Relaxed structures: P63/mmc Cd(0001) on Fm-3m Au(111)

1 cell of Cd(0001) on 1 of Au(111), with [1-210] along [10-1]; the film is strained by −2.5% and −2.5% in the plane and +5.4% along its normal. The learned potential PET-MAD placed the film on the substrate, for up to three pairs of terminations. DFT then relaxed up to 6 Å on each side of the interface, with the rest of the substrate held and the rest of the film rigid, and the same atoms of each slab alone.

The interface (Au5Cd5), relaxed in r2SCAN+rVV10:
10
Lattice="2.9074 0 0 -1.4537 2.5178 0 0 0 38.4" pbc="T T F"
Au 0.001 1.676 7.405
Au 1.454 2.514 9.833
Au 1.454 0.839 12.204
Au 0.035 1.666 14.559
Au -1.393 2.498 16.953
Cd 0.052 1.661 19.439
Cd 1.501 0.834 22.247
Cd 0.065 1.669 25.14
Cd 1.524 0.828 28.062
Cd 0.067 1.669 30.984

The strained slab of P63/mmc Cd(0001) alone (Cd5), relaxed in r2SCAN+rVV10:
5
Lattice="2.9074 0 0 -1.4537 2.5178 0 0 0 25.6" pbc="T T F"
Cd 0.053 1.666 7.174
Cd 1.511 0.832 9.972
Cd 0.076 1.67 12.777
Cd 1.535 0.829 15.698
Cd 0.078 1.671 18.62
